Relaxed structures: R-3m Bi4Se3(0001) on R3m MoS2(0001)

4 cells of Bi4Se3(0001) on 7 of MoS2(0001), with [2-1-10] along [41-50]; the film is strained by −1.7% and −1.7% in the plane and +3.1% along its normal. The learned potential PET-MAD placed the film on the substrate, for up to three pairs of terminations. DFT then relaxed up to 6 Å on each side of the interface, with the rest of the substrate held and the rest of the film rigid, and the same atoms of each slab alone.

The strained slab of R-3m Bi4Se3(0001) alone (16 Bi and 12 Se atoms), relaxed in r2SCAN+rVV10:
28
Lattice="-1.5888 8.2555 0 -6.3551 -5.5037 0 0 0 25.6" pbc="T T F"
Bi -6.112 -4.346 7.159
Bi -2.935 -1.593 7.159
Bi -6.907 -0.217 7.159
Bi -3.729 2.534 7.159
Bi -5.318 -2.053 8.906
Bi -2.141 0.699 8.906
Bi -6.112 2.075 8.906
Bi -2.935 4.826 8.906
Se -4.512 0.268 11.625
Se -1.334 3.02 11.625
Se -5.306 4.396 11.625
Se -2.128 7.148 11.626
Bi -6.099 -4.319 13.176
Bi -2.922 -1.567 13.176
Bi -6.894 -0.192 13.176
Bi -3.716 2.56 13.176
Se -5.307 -2.022 15.031
Se -2.13 0.73 15.031
Se -6.101 2.105 15.031
Se -2.924 4.857 15.031
Bi -4.516 0.275 16.962
Bi -1.338 3.026 16.962
Bi -5.31 4.402 16.962
Bi -2.132 7.154 16.962
Se -6.105 -4.314 18.467
Se -2.927 -1.562 18.467
Se -6.899 -0.187 18.467
Se -3.722 2.565 18.467

The interface (16 Bi, 28 Mo, 56 S and 12 Se atoms), relaxed in r2SCAN+rVV10:
112
Lattice="-1.5888 8.2555 0 -6.3551 -5.5037 0 0 0 50.4" pbc="T T F"
S -6.357 -1.825 7.116
S -3.18 -1.825 7.116
S -4.768 0.927 7.116
S -1.591 0.926 7.116
S -6.357 3.678 7.116
S -3.18 3.678 7.116
S -1.591 6.43 7.116
Mo -4.769 -2.743 8.67
Mo -6.358 0.008 8.67
Mo -3.18 0.008 8.67
Mo -0.003 0.009 8.67
Mo -4.769 2.76 8.67
Mo -1.591 2.76 8.67
Mo -3.18 5.512 8.67
S -6.357 -1.824 10.224
S -3.18 -1.824 10.224
S -4.768 0.928 10.224
S -1.591 0.928 10.224
S -6.357 3.679 10.224
S -3.179 3.679 10.224
S -1.591 6.431 10.224
S -4.766 -2.752 13.259
S -6.355 0 13.259
S -3.178 0 13.259
S 0 0 13.259
S -4.766 2.752 13.259
S -1.589 2.752 13.259
S -3.178 5.504 13.259
Mo -6.355 -3.669 14.813
Mo -4.766 -0.917 14.813
Mo -1.589 -0.917 14.813
Mo -6.355 1.835 14.813
Mo -3.178 1.835 14.813
Mo -4.766 4.586 14.813
Mo -1.589 4.586 14.813
S -4.766 -2.752 16.368
S -6.355 0 16.368
S -3.178 0 16.368
S 0 0 16.368
S -4.766 2.752 16.368
S -1.589 2.752 16.368
S -3.178 5.504 16.368
S -6.355 -3.669 19.462
S -4.766 -0.917 19.462
S -1.589 -0.917 19.462
S -6.355 1.835 19.462
S -3.178 1.835 19.462
S -4.766 4.586 19.462
S -1.589 4.586 19.462
Mo -6.355 -1.835 21.016
Mo -3.178 -1.835 21.016
Mo -4.766 0.917 21.016
Mo -1.589 0.917 21.016
Mo -6.355 3.669 21.016
Mo -3.178 3.669 21.016
Mo -1.589 6.421 21.016
S -6.355 -3.669 22.571
S -4.766 -0.917 22.571
S -1.589 -0.917 22.571
S -6.355 1.835 22.571
S -3.178 1.835 22.571
S -4.766 4.586 22.571
S -1.589 4.586 22.571
S -6.346 -1.841 25.608
S -3.176 -1.848 25.613
S -4.763 0.902 25.608
S -1.583 0.903 25.603
S -6.354 3.662 25.612
S -3.18 3.661 25.601
S -1.586 6.41 25.613
Mo -1.586 2.743 27.147
Mo -4.764 -2.762 27.169
Mo -6.352 -0.01 27.165
Mo -3.171 -0.013 27.16
Mo -7.94 2.741 27.163
Mo -4.766 2.737 27.156
Mo -3.176 5.491 27.164
S -6.363 -1.843 28.714
S -3.172 -1.845 28.726
S -4.754 0.902 28.714
S -1.582 0.919 28.701
S -3.178 3.647 28.698
S -6.35 3.657 28.723
S -1.589 6.41 28.724
Se -5.151 -2.599 31.975
Se -1.999 0.142 31.999
Se -5.972 1.546 31.984
Se -2.763 4.315 32.001
Bi -4.373 -0.29 33.496
Bi -1.185 2.461 33.492
Bi -5.159 3.841 33.497
Bi -1.981 6.593 33.52
Se -5.95 -4.87 35.409
Se -2.787 -2.128 35.41
Se -6.756 -0.764 35.409
Se -3.569 1.992 35.403
Bi -5.157 -2.576 37.298
Bi -1.98 0.176 37.298
Bi -5.952 1.552 37.298
Bi -2.774 4.303 37.298
Se -4.364 -0.282 38.835
Se -1.186 2.47 38.835
Se -5.158 3.846 38.835
Se -1.981 6.598 38.835
Bi -5.952 -4.874 41.552
Bi -2.774 -2.122 41.552
Bi -6.746 -0.746 41.552
Bi -3.568 2.006 41.552
Bi -5.159 -2.582 43.338
Bi -1.981 0.17 43.338
Bi -5.953 1.546 43.338
Bi -2.775 4.298 43.338

The strained slab of R-3m Bi4Se3(0001) alone (16 Bi and 12 Se atoms), relaxed in r2SCAN+rVV10:
28
Lattice="-1.5888 8.2555 0 -6.3551 -5.5037 0 0 0 25.6" pbc="T T F"
Se -5.166 -2.598 7.116
Se -1.988 0.154 7.116
Se -5.96 1.53 7.116
Se -2.783 4.282 7.116
Bi -4.369 -0.296 8.628
Bi -1.191 2.456 8.628
Bi -5.163 3.832 8.628
Bi -1.985 6.584 8.628
Se -5.961 -4.894 10.541
Se -2.784 -2.142 10.541
Se -6.756 -0.766 10.541
Se -3.578 1.986 10.541
Bi -5.164 -2.594 12.426
Bi -1.986 0.158 12.426
Bi -5.958 1.534 12.426
Bi -2.781 4.286 12.426
Se -4.37 -0.299 13.963
Se -1.193 2.453 13.963
Se -5.165 3.829 13.963
Se -1.987 6.58 13.963
Bi -5.958 -4.891 16.68
Bi -2.781 -2.14 16.68
Bi -6.753 -0.764 16.68
Bi -3.575 1.988 16.68
Bi -5.165 -2.599 18.466
Bi -1.988 0.153 18.466
Bi -5.96 1.529 18.466
Bi -2.782 4.281 18.466
